Relaxed structures from a DFT study of Mg on Cu's site at the intrinsic stacking fault on (111) in Cu (Fm-3m)

They can include metastable forms and reference structures, such as a clean host or a free molecule. Learned potentials proposed many of the starting structures, and made any amorphous part.

A guest at one site (Cu131Mg), relaxed in r2SCAN:
132
Lattice="7.5852 -4.3793 0 0 8.7586 0 0 0 22.7193" pbc="T T T"
Cu 5.056 -2.919 2.055
Cu 1.264 -0.731 2.051
Cu 3.792 -0.729 2.052
Cu 6.32 -0.729 2.055
Cu -0.001 1.46 2.051
Cu 2.529 1.46 2.051
Cu 5.058 1.46 2.055
Cu 1.264 3.648 2.052
Cu 6.322 3.65 2.052
Cu 3.793 3.65 2.055
Cu 0 5.838 2.055
Cu 2.529 5.838 2.055
Cu 6.32 -3.648 4.112
Cu 5.051 -1.457 4.113
Cu 7.584 -1.46 4.112
Cu 1.264 0.73 4.107
Cu 3.793 0.731 4.112
Cu 6.321 0.73 4.12
Cu 2.53 2.919 4.112
Cu 5.062 2.923 4.113
Cu 1.264 5.103 4.113
Cu 3.793 5.109 4.12
Cu 0.001 7.298 4.112
Cu 2.527 7.298 4.112
Cu 6.308 -2.182 6.163
Cu 0 0 6.165
Cu 2.528 0 6.165
Cu 5.051 0.004 6.181
Cu 7.584 -0.007 6.181
Cu 1.264 2.189 6.165
Cu 3.805 2.197 6.163
Cu 6.327 2.192 6.181
Cu 2.529 4.372 6.181
Cu 5.062 4.383 6.181
Cu 1.264 6.554 6.163
Cu 3.786 6.572 6.181
Cu 5.045 -2.909 8.24
Cu 7.56 -2.905 8.202
Cu 6.306 -0.725 8.24
Cu 2.554 1.475 8.202
Cu 5.069 1.47 8.24
Cu 3.808 3.654 8.24
Cu 0.003 5.824 8.24
Cu 2.525 5.824 8.24
Cu 1.264 7.999 8.202
Cu 3.776 -0.721 8.253
Cu 1.264 3.631 8.253
Cu 6.337 3.659 8.253
Cu 5.05 -1.456 10.319
Cu 7.552 -1.424 10.317
Mg 1.264 0.73 10.324
Cu 3.84 0.741 10.317
Cu 6.321 0.73 10.318
Cu 5.064 2.924 10.319
Cu 7.571 2.873 10.317
Cu 2.561 2.955 10.317
Cu 1.264 5.101 10.319
Cu 3.793 5.109 10.318
Cu 6.273 5.12 10.317
Cu 2.543 7.252 10.317
Cu 5.045 -2.911 12.402
Cu 7.557 -2.903 12.438
Cu 3.777 -0.721 12.391
Cu 6.308 -0.724 12.402
Cu 2.557 1.476 12.438
Cu 5.069 1.468 12.402
Cu 1.264 3.631 12.391
Cu 3.805 3.656 12.402
Cu 6.337 3.659 12.391
Cu 0.001 5.825 12.402
Cu 2.527 5.825 12.402
Cu 1.264 7.996 12.438
Cu 2.535 -1.464 14.477
Cu 5.057 -1.46 14.467
Cu 1.264 0.73 14.474
Cu 3.8 0.726 14.477
Cu 6.321 0.73 14.471
Cu 0 2.927 14.477
Cu 2.529 2.927 14.477
Cu 5.057 2.919 14.467
Cu 7.578 2.915 14.477
Cu 1.264 5.109 14.467
Cu 3.793 5.109 14.471
Cu 6.314 5.105 14.477
Cu 3.795 -2.19 16.533
Cu 6.321 -2.19 16.531
Cu 0 0 16.532
Cu 2.529 0 16.532
Cu 5.059 -0.002 16.533
Cu 1.264 2.19 16.532
Cu 3.792 2.189 16.531
Cu 6.318 2.189 16.533
Cu 0.001 4.382 16.533
Cu 2.528 4.382 16.533
Cu 5.055 4.377 16.533
Cu 1.264 6.569 16.531
Cu 5.057 -2.92 18.593
Cu 1.264 -0.73 18.592
Cu 3.793 -0.73 18.592
Cu 6.322 -0.73 18.593
Cu 0 1.46 18.592
Cu 2.528 1.46 18.592
Cu 5.056 1.459 18.593
Cu 1.264 3.65 18.592
Cu 3.792 3.649 18.593
Cu 6.321 3.649 18.592
Cu 0 5.84 18.593
Cu 2.528 5.84 18.593
Cu 6.321 -3.65 20.652
Cu 2.529 -1.46 20.652
Cu 5.056 -1.46 20.653
Cu 1.264 0.73 20.651
Cu 3.793 0.73 20.652
Cu 6.321 0.73 20.652
Cu 0 2.92 20.652
Cu 2.528 2.92 20.652
Cu 5.057 2.92 20.653
Cu 1.264 5.109 20.653
Cu 3.793 5.109 20.652
Cu 0 7.299 20.652
Cu 3.792 -2.19 22.713
Cu 6.321 -2.189 22.712
Cu 0 0 22.711
Cu 2.528 0 22.711
Cu 5.057 0.001 22.713
Cu 1.264 2.189 22.711
Cu 3.793 2.19 22.712
Cu 6.322 2.189 22.713
Cu -0.001 4.379 22.713
Cu 2.529 4.379 22.713
Cu 5.057 4.38 22.713
Cu 1.264 6.569 22.712

A guest at one site (Cu131Mg), relaxed in r2SCAN:
132
Lattice="7.5852 -4.3793 0 0 8.7586 0 0 0 22.7193" pbc="T T T"
Cu 7.584 -2.918 2.047
Cu 3.792 -0.731 2.047
Cu 6.315 -0.727 2.048
Cu 2.528 1.46 2.043
Cu 5.058 1.461 2.047
Cu 1.262 3.649 2.047
Cu 3.794 3.649 2.047
Cu 6.327 3.653 2.048
Cu 2.528 5.832 2.048
Cu 1.265 8.027 2.047
Cu 5.057 -2.92 2.055
Cu 0 5.839 2.055
Cu 6.326 -3.645 4.117
Cu 5.051 -1.457 4.117
Cu 7.572 -1.452 4.098
Cu 1.264 0.73 4.1
Cu 3.792 0.73 4.1
Cu 6.316 0.734 4.117
Cu 2.528 2.919 4.1
Cu 5.07 2.927 4.098
Cu 1.263 5.103 4.117
Cu 3.794 5.103 4.117
Cu 0.006 7.301 4.117
Cu 2.528 7.284 4.098
Cu 2.528 -0.03 6.137
Cu 1.238 2.205 6.137
Cu 3.818 2.205 6.137
Cu 6.31 -2.18 6.178
Cu 0.014 0.008 6.187
Cu 5.043 0.008 6.187
Cu 7.572 0.005 6.178
Cu 6.332 2.199 6.178
Cu 2.528 4.363 6.187
Cu 5.07 4.384 6.178
Cu 1.267 6.555 6.178
Cu 3.79 6.555 6.178
Cu 5.057 -2.92 8.25
Cu 0 5.839 8.25
Cu 7.539 -2.919 8.25
Cu 3.815 -0.77 8.25
Cu 6.32 -0.729 8.251
Mg 2.528 1.46 8.255
Cu 5.103 1.461 8.25
Cu 6.322 3.65 8.251
Cu 1.24 3.689 8.25
Cu 3.817 3.689 8.25
Cu 2.528 5.838 8.251
Cu 1.242 7.988 8.25
Cu 5.068 -1.466 10.328
Cu 2.528 -1.444 10.32
Cu 6.332 0.723 10.328
Cu 0.014 2.912 10.32
Cu 5.043 2.912 10.32
Cu 7.574 2.914 10.328
Cu 1.265 5.122 10.328
Cu 3.792 5.122 10.328
Cu 6.31 5.102 10.328
Cu 1.235 0.713 10.366
Cu 3.822 0.713 10.366
Cu 2.528 2.953 10.366
Cu 5.057 -2.92 12.403
Cu 7.578 -2.915 12.411
Cu 3.792 -0.738 12.411
Cu 6.319 -0.729 12.4
Cu 2.528 1.46 12.406
Cu 5.064 1.464 12.411
Cu 1.257 3.653 12.411
Cu 3.8 3.653 12.411
Cu 6.323 3.65 12.4
Cu 0 5.839 12.403
Cu 2.528 5.837 12.4
Cu 1.264 8.02 12.411
Cu 5.058 -1.461 14.469
Cu 7.584 -1.459 14.471
Cu 1.264 0.73 14.469
Cu 3.793 0.73 14.469
Cu 6.322 0.729 14.469
Cu 2.528 2.92 14.469
Cu 5.058 2.92 14.471
Cu 7.584 2.919 14.469
Cu 1.264 5.111 14.469
Cu 3.793 5.111 14.469
Cu 6.319 5.108 14.469
Cu 2.528 7.297 14.471
Cu 3.793 -2.189 16.529
Cu 6.321 -2.19 16.529
Cu -0.001 0 16.528
Cu 2.528 0 16.528
Cu 5.057 0 16.528
Cu 1.264 2.19 16.528
Cu 3.792 2.19 16.528
Cu 6.321 2.189 16.529
Cu 0.001 4.379 16.529
Cu 2.528 4.38 16.528
Cu 5.056 4.379 16.529
Cu 1.264 6.569 16.529
Cu 5.057 -2.92 18.588
Cu 1.264 -0.73 18.588
Cu 3.793 -0.73 18.588
Cu 6.321 -0.73 18.589
Cu 0 1.459 18.588
Cu 2.528 1.46 18.587
Cu 5.057 1.459 18.588
Cu 1.264 3.65 18.588
Cu 3.792 3.65 18.588
Cu 6.321 3.649 18.589
Cu 0 5.839 18.588
Cu 2.528 5.839 18.589
Cu 6.321 -3.649 20.649
Cu 2.528 -1.46 20.648
Cu 5.056 -1.46 20.649
Cu 1.265 0.73 20.647
Cu 3.792 0.73 20.647
Cu 6.321 0.73 20.649
Cu 0 2.92 20.648
Cu 2.528 2.919 20.647
Cu 5.057 2.92 20.648
Cu 1.264 5.109 20.649
Cu 3.793 5.109 20.649
Cu 0 7.298 20.649
Cu 6.32 -2.189 22.71
Cu 0.001 0.001 22.707
Cu 2.528 -0.001 22.706
Cu 5.055 0.001 22.707
Cu 7.584 0 22.71
Cu 1.264 2.19 22.706
Cu 3.793 2.19 22.706
Cu 6.322 2.19 22.71
Cu 2.528 4.378 22.707
Cu 5.058 4.38 22.71
Cu 1.264 6.568 22.71
Cu 3.793 6.568 22.71

A guest at one site (Cu131Mg), relaxed in r2SCAN:
132
Lattice="7.5852 -4.3793 0 0 8.7586 0 0 0 22.7193" pbc="T T T"
Cu 5.043 -2.912 2.034
Cu 1.264 -0.73 2.036
Cu 0 1.46 2.036
Cu 2.542 1.468 2.034
Cu 6.321 3.649 2.036
Cu 0 5.823 2.034
Cu 3.787 -0.726 2.053
Cu 6.32 -0.737 2.053
Cu 5.063 1.462 2.053
Cu 1.265 3.643 2.053
Cu 3.798 3.654 2.053
Cu 2.522 5.841 2.053
Cu 6.295 -3.634 4.072
Cu 2.514 -1.452 4.123
Cu 5.043 -1.455 4.114
Cu 1.291 0.745 4.072
Cu 3.803 0.739 4.114
Cu 6.324 0.716 4.114
Cu 0 2.903 4.123
Cu 2.542 2.924 4.114
Cu 5.071 2.928 4.123
Cu 1.262 5.095 4.114
Cu 3.782 5.118 4.114
Cu 0 7.268 4.072
Cu 3.792 -2.19 6.187
Cu 6.298 -2.15 6.187
Mg 0 0 6.187
Cu 2.574 0 6.187
Cu 5.057 0 6.187
Cu 6.298 2.15 6.187
Cu 1.287 2.229 6.187
Cu 3.793 2.19 6.187
Cu 0 4.379 6.187
Cu 2.528 4.379 6.187
Cu 5.011 4.379 6.187
Cu 1.287 6.529 6.187
Cu 5.071 -2.928 8.251
Cu 1.291 -0.745 8.301
Cu 3.803 -0.739 8.26
Cu 6.323 -0.716 8.26
Cu 0 1.49 8.301
Cu 2.515 1.452 8.251
Cu 5.044 1.455 8.26
Cu 3.782 3.64 8.26
Cu 6.294 3.634 8.301
Cu 1.262 3.663 8.26
Cu 2.542 5.834 8.26
Cu 0 5.855 8.251
Cu 6.321 -3.65 10.34
Cu 2.541 -1.467 10.343
Cu 5.063 -1.462 10.325
Cu 1.264 0.73 10.34
Cu 3.788 0.726 10.325
Cu 6.32 0.736 10.325
Cu 0 2.934 10.343
Cu 2.523 2.918 10.325
Cu 5.044 2.912 10.343
Cu 1.266 5.115 10.325
Cu 3.797 5.105 10.325
Cu 0 7.299 10.34
Cu 5.055 -2.919 12.401
Cu 1.266 -0.731 12.405
Cu 3.795 -0.729 12.402
Cu 6.319 -0.728 12.402
Cu 0 1.462 12.405
Cu 2.53 1.461 12.401
Cu 5.056 1.457 12.402
Cu 6.319 3.648 12.405
Cu 1.266 3.651 12.402
Cu 3.79 3.65 12.402
Cu 0 5.837 12.401
Cu 2.529 5.836 12.402
Cu 6.321 -3.649 14.466
Cu 2.53 -1.46 14.466
Cu 5.057 -1.46 14.466
Cu 1.264 0.73 14.466
Cu 3.792 0.729 14.466
Cu 6.321 0.73 14.466
Cu 0 2.921 14.466
Cu 2.528 2.919 14.466
Cu 5.056 2.919 14.466
Cu 1.264 5.11 14.466
Cu 3.793 5.109 14.466
Cu 0 7.299 14.466
Cu 3.793 -2.19 16.525
Cu 6.321 -2.189 16.524
Cu 0 0 16.524
Cu 2.529 0 16.524
Cu 5.057 0 16.524
Cu 1.264 2.19 16.524
Cu 3.792 2.189 16.525
Cu 6.321 2.19 16.524
Cu 0 4.38 16.525
Cu 2.528 4.379 16.524
Cu 5.057 4.379 16.524
Cu 1.265 6.569 16.524
Cu 5.057 -2.919 18.584
Cu 1.264 -0.73 18.583
Cu 3.793 -0.729 18.585
Cu 6.32 -0.73 18.585
Cu 0 1.459 18.583
Cu 2.529 1.46 18.584
Cu 5.057 1.459 18.585
Cu 1.265 3.649 18.585
Cu 3.792 3.65 18.585
Cu 6.321 3.65 18.583
Cu 0 5.839 18.584
Cu 2.528 5.839 18.585
Cu 6.32 -3.649 20.642
Cu 2.527 -1.459 20.642
Cu 5.056 -1.459 20.645
Cu 1.265 0.73 20.642
Cu 3.793 0.731 20.645
Cu 6.321 0.729 20.645
Cu 0 2.918 20.642
Cu 2.529 2.92 20.645
Cu 5.058 2.92 20.642
Cu 1.264 5.108 20.645
Cu 3.792 5.11 20.645
Cu 0 7.298 20.642
Cu 3.787 -2.186 22.703
Cu 6.319 -2.19 22.702
Cu 0 0 22.697
Cu 2.529 0.002 22.702
Cu 5.057 0 22.71
Cu 1.266 2.19 22.702
Cu 3.799 2.193 22.703
Cu 6.322 2.188 22.702
Cu 0 4.372 22.703
Cu 2.528 4.379 22.71
Cu 5.056 4.381 22.702
Cu 1.263 6.567 22.702

A guest at one site (Cu131Mg), relaxed in r2SCAN:
132
Lattice="7.5852 -4.3793 0 0 8.7586 0 0 0 22.7193" pbc="T T T"
Cu 5.057 -2.92 2.059
Cu 7.539 -2.92 2.059
Cu 3.815 -0.77 2.059
Cu 6.321 -0.73 2.059
Mg 2.528 1.46 2.059
Cu 5.103 1.46 2.059
Cu 6.321 3.649 2.059
Cu 1.241 3.689 2.059
Cu 3.815 3.689 2.059
Cu 0 5.839 2.059
Cu 2.528 5.839 2.059
Cu 1.241 7.989 2.059
Cu 5.07 -1.464 4.133
Cu 2.528 -1.443 4.123
Cu 6.332 0.721 4.133
Cu 0.014 2.911 4.123
Cu 5.043 2.911 4.123
Cu 7.572 2.915 4.133
Cu 1.267 5.123 4.133
Cu 3.79 5.123 4.133
Cu 6.31 5.1 4.133
Cu 1.238 0.715 4.175
Cu 3.819 0.715 4.175
Cu 2.528 2.95 4.175
Cu 3.794 -2.183 6.194
Cu 6.326 -2.194 6.194
Cu 2.528 0 6.211
Cu 5.07 -0.008 6.213
Cu 1.264 2.19 6.211
Cu 3.793 2.19 6.211
Cu 6.316 2.185 6.194
Cu 0.006 4.377 6.194
Cu 2.528 4.395 6.213
Cu 5.051 4.377 6.194
Cu 7.572 4.372 6.213
Cu 1.263 6.576 6.194
Cu 5.057 -2.92 8.255
Cu 7.584 -2.921 8.263
Cu 3.794 -0.73 8.263
Cu 6.327 -0.733 8.262
Cu 2.528 1.46 8.267
Cu 5.058 1.458 8.263
Cu 6.315 3.646 8.262
Cu 1.265 3.651 8.263
Cu 3.792 3.651 8.263
Cu 0 5.839 8.255
Cu 2.528 5.846 8.262
Cu 1.262 8.029 8.263
Cu 2.528 -1.458 10.326
Cu 5.058 -1.46 10.323
Cu 1.264 0.73 10.326
Cu 3.793 0.73 10.326
Cu 6.322 0.729 10.323
Cu 0.001 2.919 10.326
Cu 2.528 2.92 10.326
Cu 5.055 2.919 10.326
Cu 7.584 2.919 10.323
Cu 1.264 5.11 10.323
Cu 3.792 5.11 10.323
Cu 6.32 5.109 10.323
Cu 5.057 -2.92 12.393
Cu 7.584 -2.92 12.394
Cu 3.793 -0.73 12.394
Cu 6.321 -0.73 12.394
Cu 2.528 1.46 12.394
Cu 5.058 1.459 12.394
Cu 6.321 3.649 12.394
Cu 1.264 3.65 12.394
Cu 3.793 3.65 12.394
Cu 0 5.839 12.393
Cu 2.528 5.839 12.394
Cu 1.263 8.028 12.394
Cu 6.321 -3.649 14.457
Cu 2.528 -1.46 14.457
Cu 5.057 -1.46 14.457
Cu 1.264 0.73 14.456
Cu 3.792 0.73 14.456
Cu 6.321 0.73 14.457
Cu 0 2.92 14.457
Cu 2.528 2.919 14.456
Cu 5.057 2.92 14.457
Cu 1.264 5.109 14.457
Cu 3.793 5.109 14.457
Cu 0 7.298 14.457
Cu 6.32 -2.189 16.517
Cu 0.001 0.001 16.514
Cu 2.528 -0.001 16.514
Cu 5.056 0.001 16.514
Cu 7.584 0 16.517
Cu 1.264 2.19 16.514
Cu 3.793 2.19 16.514
Cu 6.322 2.19 16.517
Cu 2.528 4.378 16.514
Cu 5.058 4.38 16.517
Cu 1.264 6.568 16.517
Cu 3.793 6.568 16.517
Cu 5.057 -2.92 18.581
Cu 7.584 -2.918 18.574
Cu 3.792 -0.731 18.574
Cu 6.315 -0.726 18.575
Cu 2.528 1.46 18.569
Cu 5.058 1.461 18.574
Cu 1.262 3.649 18.574
Cu 3.794 3.649 18.574
Cu 6.327 3.653 18.575
Cu 0 5.839 18.581
Cu 2.528 5.832 18.575
Cu 1.265 8.027 18.574
Cu 6.326 -3.645 20.644
Cu 5.05 -1.457 20.644
Cu 7.572 -1.452 20.624
Cu 1.264 0.73 20.627
Cu 3.793 0.73 20.627
Cu 6.316 0.734 20.644
Cu 2.528 2.919 20.627
Cu 5.07 2.927 20.624
Cu 1.263 5.103 20.644
Cu 3.794 5.103 20.644
Cu 0.006 7.301 20.644
Cu 2.528 7.283 20.624
Cu 6.31 -2.18 22.705
Cu 0.014 0.008 22.714
Cu 2.528 -0.03 22.663
Cu 5.043 0.008 22.714
Cu 7.572 0.005 22.705
Cu 1.238 2.205 22.663
Cu 3.819 2.205 22.663
Cu 6.332 2.199 22.705
Cu 2.528 4.363 22.714
Cu 5.07 4.384 22.705
Cu 1.267 6.555 22.705
Cu 3.79 6.555 22.705

A guest at one site (Cu131Mg), relaxed in r2SCAN:
132
Lattice="7.5852 -4.3793 0 0 8.7586 0 0 0 22.7193" pbc="T T T"
Cu 5.071 -2.928 2.059
Cu 1.291 -0.745 2.111
Cu 3.803 -0.739 2.069
Cu 6.324 -0.716 2.069
Cu 0 1.49 2.111
Cu 2.514 1.452 2.059
Cu 5.043 1.455 2.069
Cu 3.782 3.64 2.069
Cu 6.295 3.634 2.111
Cu 1.262 3.663 2.069
Cu 2.542 5.834 2.069
Cu 0 5.855 2.059
Cu 6.321 -3.649 4.147
Cu 2.542 -1.468 4.149
Cu 5.063 -1.462 4.13
Cu 1.264 0.73 4.147
Cu 3.787 0.726 4.13
Cu 6.32 0.737 4.13
Cu 0 2.935 4.149
Cu 2.522 2.917 4.13
Cu 5.043 2.912 4.149
Cu 1.265 5.116 4.13
Cu 3.798 5.105 4.13
Cu 0 7.299 4.147
Cu 3.799 -2.193 6.198
Cu 6.322 -2.188 6.2
Cu 0 0 6.204
Cu 2.529 -0.002 6.2
Cu 5.057 0 6.192
Cu 1.263 2.191 6.2
Cu 3.787 2.186 6.198
Cu 6.319 2.19 6.2
Cu 0 4.386 6.198
Cu 2.528 4.379 6.192
Cu 5.056 4.378 6.2
Cu 1.266 6.569 6.2
Cu 5.058 -2.92 8.259
Cu 1.265 -0.73 8.259
Cu 3.793 -0.73 8.255
Cu 6.321 -0.729 8.255
Cu 0 1.46 8.259
Cu 2.527 1.459 8.259
Cu 5.056 1.459 8.255
Cu 3.792 3.649 8.255
Cu 6.32 3.649 8.259
Cu 1.264 3.65 8.255
Cu 0 5.84 8.259
Cu 2.529 5.839 8.255
Cu 6.321 -3.649 10.321
Cu 2.529 -1.46 10.32
Cu 5.057 -1.459 10.32
Cu 1.264 0.73 10.321
Cu 3.793 0.729 10.32
Cu 6.32 0.73 10.32
Cu 0 2.92 10.32
Cu 2.528 2.92 10.32
Cu 5.056 2.919 10.32
Cu 1.265 5.109 10.32
Cu 3.792 5.109 10.32
Cu 0 7.299 10.321
Cu 5.056 -2.919 12.389
Cu 1.264 -0.73 12.389
Cu 3.793 -0.729 12.39
Cu 6.32 -0.73 12.39
Cu 0 1.46 12.389
Cu 2.529 1.46 12.389
Cu 5.057 1.459 12.39
Cu 1.265 3.649 12.39
Cu 3.792 3.65 12.39
Cu 6.321 3.649 12.389
Cu 0 5.838 12.389
Cu 2.528 5.839 12.39
Cu 6.32 -3.649 14.451
Cu 2.527 -1.459 14.451
Cu 5.056 -1.459 14.454
Cu 1.265 0.73 14.451
Cu 3.793 0.73 14.454
Cu 6.321 0.729 14.454
Cu 0 2.918 14.451
Cu 2.529 2.92 14.454
Cu 5.058 2.92 14.451
Cu 1.264 5.108 14.454
Cu 3.792 5.11 14.454
Cu 0 7.298 14.451
Cu 3.787 -2.186 16.511
Cu 6.319 -2.19 16.51
Cu 0 0 16.505
Cu 2.529 0.002 16.51
Cu 5.057 0 16.517
Cu 1.266 2.19 16.51
Cu 3.799 2.193 16.511
Cu 6.322 2.188 16.51
Cu 0 4.372 16.511
Cu 2.528 4.379 16.517
Cu 5.056 4.381 16.51
Cu 1.263 6.567 16.51
Cu 5.043 -2.912 18.56
Cu 1.264 -0.73 18.563
Cu 3.787 -0.726 18.58
Cu 6.32 -0.737 18.58
Cu 0 1.46 18.563
Cu 2.542 1.468 18.56
Cu 5.063 1.462 18.58
Cu 1.265 3.643 18.58
Cu 6.321 3.649 18.563
Cu 3.798 3.654 18.58
Cu 0 5.824 18.56
Cu 2.522 5.841 18.58
Cu 6.295 -3.634 20.599
Cu 5.043 -1.455 20.64
Cu 1.291 0.745 20.599
Cu 3.803 0.739 20.64
Cu 6.324 0.716 20.64
Cu 2.542 2.924 20.64
Cu 1.262 5.095 20.64
Cu 3.782 5.118 20.64
Cu 0 7.268 20.599
Cu 2.514 -1.452 20.65
Cu 0 2.903 20.65
Cu 5.071 2.928 20.65
Cu 3.793 -2.19 22.714
Cu 6.298 -2.15 22.714
Mg 0 0 22.714
Cu 2.574 0 22.714
Cu 5.057 0 22.714
Cu 6.298 2.15 22.714
Cu 1.287 2.229 22.714
Cu 3.793 2.19 22.714
Cu 0 4.379 22.714
Cu 2.528 4.379 22.714
Cu 5.011 4.379 22.714
Cu 1.287 6.529 22.714
